Relaxed structures: Fm-3m TaN(100) on Pnma CaTiO3(001)

9 cells of TaN(100) on 2 of CaTiO3(001), with [02-1] along [110]; the film is strained by +0.6% and −4.9% in the plane and +1.3% along its normal. The learned potential PET-MAD placed the film on the substrate, for up to three pairs of terminations. DFT then relaxed up to 6 Å on each side of the interface, with the rest of the substrate held and the rest of the film rigid, and the same atoms of each slab alone.

The interface (28 Ca, 54 N, 84 O, 54 Ta and 28 Ti atoms), relaxed in r2SCAN+rVV10:
248
Lattice="5.4441 7.62 0 -5.4441 7.62 0 0 0 44.8" pbc="T T F"
O 1.772 3.748 6.778
O -3.672 7.685 6.778
O 1.772 7.685 6.778
O 1.772 11.368 6.778
O -0.185 5.718 7.252
O -0.185 13.337 7.252
Ca -2.559 5.718 7.477
Ca 2.885 5.718 7.477
O -0.167 1.907 7.716
Ti 0.283 3.86 7.705
Ti -5.16 7.574 7.704
Ti 0.284 7.574 7.704
Ca -2.519 9.528 7.688
O -0.167 9.527 7.716
Ca 2.925 9.528 7.688
Ti 0.283 11.48 7.705
O -1.635 4.017 8.785
O -1.635 7.417 8.786
O 3.809 7.417 8.786
O -1.635 11.637 8.785
O 1.05 4.062 9.333
O -4.393 7.368 9.331
O 1.051 7.368 9.331
O 1.05 11.682 9.333
O -2.871 9.525 9.963
O 2.573 9.525 9.963
Ti -2.651 3.811 10.34
Ti -2.651 7.625 10.339
Ti 2.793 7.625 10.339
Ti -2.651 11.431 10.34
Ca 0.244 1.906 10.414
Ca -0.21 5.717 10.356
Ca 0.244 9.526 10.414
Ca -0.21 13.337 10.356
O -2.607 5.715 10.754
O 2.837 5.715 10.754
O -1.147 3.498 11.488
O -1.146 7.932 11.488
O 4.298 7.932 11.488
O -1.147 11.118 11.488
O 1.579 3.506 11.925
O -3.865 7.924 11.925
O 1.579 7.924 11.925
O 1.579 11.126 11.925
O 0.099 5.715 12.639
O 0.099 13.335 12.639
Ti 0 0 13.047
Ti 0 3.81 13.047
Ti 0 7.62 13.047
Ca -2.497 9.525 13.003
Ca 2.947 9.525 13.003
Ti 0 11.43 13.047
Ca -2.947 5.715 13.091
Ca 2.497 5.715 13.091
O -0.099 1.905 13.455
O -0.099 9.525 13.455
O -1.58 4.114 14.169
O -1.58 7.316 14.169
O 3.865 7.316 14.169
O -1.58 11.734 14.169
O 1.143 4.114 14.606
O -4.302 7.316 14.606
O 1.143 7.316 14.606
O 1.143 11.734 14.606
O -2.821 9.525 15.32
O 2.623 9.525 15.32
Ti -2.722 3.81 15.728
Ti 2.722 3.81 15.728
Ca -0.225 5.715 15.684
Ti -2.722 7.62 15.728
Ti 2.722 7.62 15.728
Ca -0.225 13.335 15.684
Ca 0.225 1.905 15.772
Ca 0.225 9.525 15.772
O -2.623 5.715 16.136
O 2.821 5.715 16.136
O -1.143 3.506 16.85
O -1.143 7.924 16.85
O 4.302 7.924 16.85
O -1.143 11.126 16.85
O 1.579 3.506 17.287
O -3.865 7.924 17.287
O 1.579 7.924 17.287
O 1.579 11.126 17.287
O 0.099 5.715 18.001
O 0.099 13.335 18.001
Ti 0 0 18.409
Ti 0 3.81 18.409
Ti 0 7.62 18.409
Ca -2.497 9.525 18.365
Ca 2.947 9.525 18.365
Ti 0 11.43 18.409
Ca -2.947 5.715 18.453
Ca 2.497 5.715 18.453
O -0.099 1.905 18.817
O -0.099 9.525 18.817
O -1.582 7.289 19.544
O -1.574 4.109 19.579
O 3.873 7.347 19.589
O -1.54 11.744 19.561
O 1.181 4.116 19.942
O -4.296 7.274 19.99
O 1.159 7.34 20.01
O 1.165 11.76 19.982
O -2.801 9.484 20.724
O 2.653 9.548 20.819
Ca -0.178 5.694 20.989
Ca -0.257 13.332 21.031
Ca 0.208 1.874 21.083
Ti -2.763 7.589 21.052
Ti 2.678 7.627 21.114
Ca 0.214 9.592 21.127
Ti -2.686 11.424 21.123
Ti 2.665 11.488 21.084
O 2.84 5.727 21.523
O -2.522 5.703 21.553
O -1.083 7.925 22.143
O -1.091 3.44 22.29
O 4.391 7.795 22.325
O -1.112 11.145 22.273
O 1.535 3.465 22.524
O -3.949 7.79 22.688
O 1.528 7.985 22.744
O 1.441 11.285 22.695
O 0.414 5.756 23.489
Ca 2.796 9.696 23.616
Ti 0.05 3.865 23.666
Ti -0.244 7.546 23.674
Ca -2.657 9.499 23.717
Ca -3.081 5.554 23.791
Ca 2.795 6.019 23.786
Ti 0.002 0.145 23.922
Ti -0.162 11.297 24.067
O 0.06 13.394 24.317
O 0.48 2.071 24.483
O -1.995 7.358 24.54
O -0.234 9.338 24.466
O -2.059 11.555 24.588
O -1.407 4.33 24.688
O 3.733 8 24.696
N 1.048 4.318 26.289
N -4.829 7.703 26.315
N -0.129 11.246 26.309
N -3.204 5.321 26.43
N 3.44 6.017 26.422
N -2.565 9.442 26.365
N -0.558 6.881 26.525
Ta 0.672 2.199 26.602
N -1.451 2.588 26.566
Ta -2.564 7.359 26.557
Ta -0.362 9.132 26.642
Ta 1.902 10.788 26.589
Ta -2.248 11.513 26.574
Ta 0.096 13.334 26.616
Ta -1.087 4.677 26.672
Ta 3.837 8.125 26.688
N 1.733 8.566 26.686
Ta 1.387 6.335 26.848
Ta -3.14 5.128 28.648
Ta -4.988 7.795 28.599
Ta -2.526 9.468 28.626
Ta -0.062 11.107 28.647
Ta 1.092 4.346 28.68
Ta 3.533 6.04 28.681
Ta -0.78 6.911 28.713
Ta -1.295 2.719 28.75
Ta 1.678 8.694 28.794
N 0.209 13.261 28.935
N 0.823 2.242 29.024
N 1.387 6.539 28.986
N -2.891 7.306 28.953
N 3.783 8.199 29.021
N -0.438 8.997 29.026
N -2.201 11.558 29.034
N -1.009 4.831 29.098
N 2.049 10.721 29.206
N 1.122 4.339 30.936
N -4.954 7.746 30.915
N -2.514 9.434 30.939
N -0.092 11.146 30.928
N -1.299 2.655 31.029
N -3.117 5.23 30.981
N 3.527 6.042 30.957
N -0.716 6.92 31.012
N 1.721 8.589 31.051
Ta 0.825 2.234 31.306
Ta -0.989 4.799 31.311
Ta 1.41 6.454 31.315
Ta -2.857 7.34 31.291
Ta 3.84 8.151 31.31
Ta -0.403 9.04 31.313
Ta 2.021 10.75 31.327
Ta -2.203 11.55 31.289
Ta 0.202 13.26 31.295
Ta -1.445 2.806 33.285
Ta 0.974 4.5 33.285
Ta -3.26 5.346 33.285
Ta 3.394 6.193 33.285
Ta -0.841 7.04 33.285
Ta -5.075 7.886 33.285
Ta 1.579 8.733 33.285
Ta -2.655 9.579 33.285
Ta -0.236 11.273 33.285
N 0.667 2.386 33.54
N -1.147 4.926 33.54
N 1.272 6.619 33.54
N -2.962 7.465 33.54
N 3.692 8.312 33.54
N -0.542 9.159 33.54
N 1.877 10.852 33.54
N -2.357 11.699 33.54
N 0.062 13.392 33.54
N -1.419 2.779 35.533
N 1.001 4.472 35.533
N -3.233 5.319 35.533
N 3.421 6.165 35.533
N -0.814 7.012 35.533
N -5.048 7.859 35.533
N 1.606 8.705 35.533
N -2.629 9.552 35.533
N -0.209 11.245 35.533
Ta 0.699 2.356 35.799
Ta -1.116 4.896 35.799
Ta 1.304 6.59 35.799
Ta -2.93 7.436 35.799
Ta 3.724 8.283 35.799
Ta -0.511 9.13 35.799
Ta 1.909 10.823 35.799
Ta -2.326 11.67 35.799
Ta 0.094 13.363 35.799
Ta -1.436 2.803 37.738
Ta 0.983 4.497 37.738
Ta -3.251 5.343 37.738
Ta 3.403 6.19 37.738
Ta -0.832 7.036 37.738
Ta -5.066 7.883 37.738
Ta 1.588 8.73 37.738
Ta -2.646 9.576 37.738
Ta -0.227 11.27 37.738
N 0.681 2.38 38.111
N -1.134 4.92 38.111
N 1.286 6.613 38.111
N -2.949 7.46 38.111
N 3.705 8.306 38.111
N -0.529 9.153 38.111
N 1.891 10.847 38.111
N -2.344 11.693 38.111
N 0.076 13.386 38.111

The strained slab of Fm-3m TaN(100) alone (54 N and 54 Ta atoms), relaxed in r2SCAN+rVV10:
108
Lattice="5.4441 7.62 0 -5.4441 7.62 0 0 0 25.6" pbc="T T F"
N -1.128 2.603 6.886
N 1.294 4.301 6.935
N -2.957 5.134 6.93
N 3.706 5.987 6.938
N -0.523 6.829 6.899
N 1.89 8.529 6.915
N -4.752 7.686 6.975
N -2.351 9.364 6.961
N 0.084 11.064 6.962
Ta 1.591 6.421 7.344
Ta 2.219 10.636 7.345
Ta 0.974 2.196 7.355
Ta -0.827 4.717 7.353
Ta -2.623 7.241 7.357
Ta 4.005 8.114 7.361
Ta -0.217 8.942 7.361
Ta -2.04 11.488 7.367
Ta 0.379 13.187 7.367
Ta -1.145 2.619 9.287
Ta 1.206 4.291 9.273
Ta -2.939 5.168 9.272
Ta 3.728 6.02 9.295
Ta -0.581 6.839 9.288
Ta -4.863 7.664 9.294
Ta 1.856 8.539 9.263
Ta -2.313 9.414 9.291
Ta -0.015 11.056 9.298
N 0.987 2.151 9.514
N 1.568 6.409 9.499
N -2.721 7.309 9.518
N 2.14 10.671 9.5
N -2.126 11.551 9.542
N 0.39 13.151 9.538
N -0.869 4.733 9.563
N 3.939 8.149 9.558
N -0.23 8.936 9.554
N -1.146 2.602 11.511
N 1.26 4.299 11.502
N -2.951 5.134 11.499
N 3.703 5.984 11.519
N -0.552 6.835 11.514
N -4.794 7.685 11.522
N 1.877 8.526 11.491
N -2.342 9.367 11.516
N 0.046 11.07 11.526
Ta 0.989 2.179 11.847
Ta 1.582 6.412 11.845
Ta -2.677 7.257 11.849
Ta 2.175 10.642 11.846
Ta -0.842 4.716 11.86
Ta 3.979 8.109 11.858
Ta -0.218 8.944 11.86
Ta -2.079 11.495 11.855
Ta 0.393 13.18 11.855
Ta -1.312 2.744 13.81
Ta 1.107 4.437 13.81
Ta -3.127 5.284 13.81
Ta 3.527 6.131 13.81
Ta -0.707 6.977 13.81
Ta -4.942 7.824 13.81
Ta 1.712 8.671 13.81
Ta -2.522 9.517 13.81
Ta -0.102 11.211 13.81
N 0.801 2.324 14.065
N -1.014 4.863 14.065
N 1.406 6.557 14.065
N -2.829 7.403 14.065
N 3.825 8.25 14.065
N -0.409 9.097 14.065
N 2.01 10.79 14.065
N -2.224 11.637 14.065
N 0.196 13.33 14.065
N -1.285 2.717 16.058
N 1.134 4.41 16.058
N -3.1 5.257 16.058
N 3.554 6.103 16.058
N -0.681 6.95 16.058
N -4.915 7.797 16.058
N 1.739 8.643 16.058
N -2.495 9.49 16.058
N -0.076 11.183 16.058
Ta 0.832 2.294 16.324
Ta -0.982 4.834 16.324
Ta 1.437 6.528 16.324
Ta -2.797 7.374 16.324
Ta 3.857 8.221 16.324
Ta -0.378 9.068 16.324
Ta 2.042 10.761 16.324
Ta -2.192 11.608 16.324
Ta 0.227 13.301 16.324
Ta -1.303 2.741 18.263
Ta 1.116 4.434 18.263
Ta -3.118 5.281 18.263
Ta 3.536 6.128 18.263
Ta -0.698 6.974 18.263
Ta -4.933 7.821 18.263
Ta 1.721 8.668 18.263
Ta -2.513 9.514 18.263
Ta -0.093 11.208 18.263
N 0.814 2.318 18.637
N -1.001 4.858 18.637
N 1.419 6.551 18.637
N -2.815 7.398 18.637
N 3.839 8.244 18.637
N -0.396 9.091 18.637
N 2.024 10.784 18.637
N -2.21 11.631 18.637
N 0.209 13.324 18.637
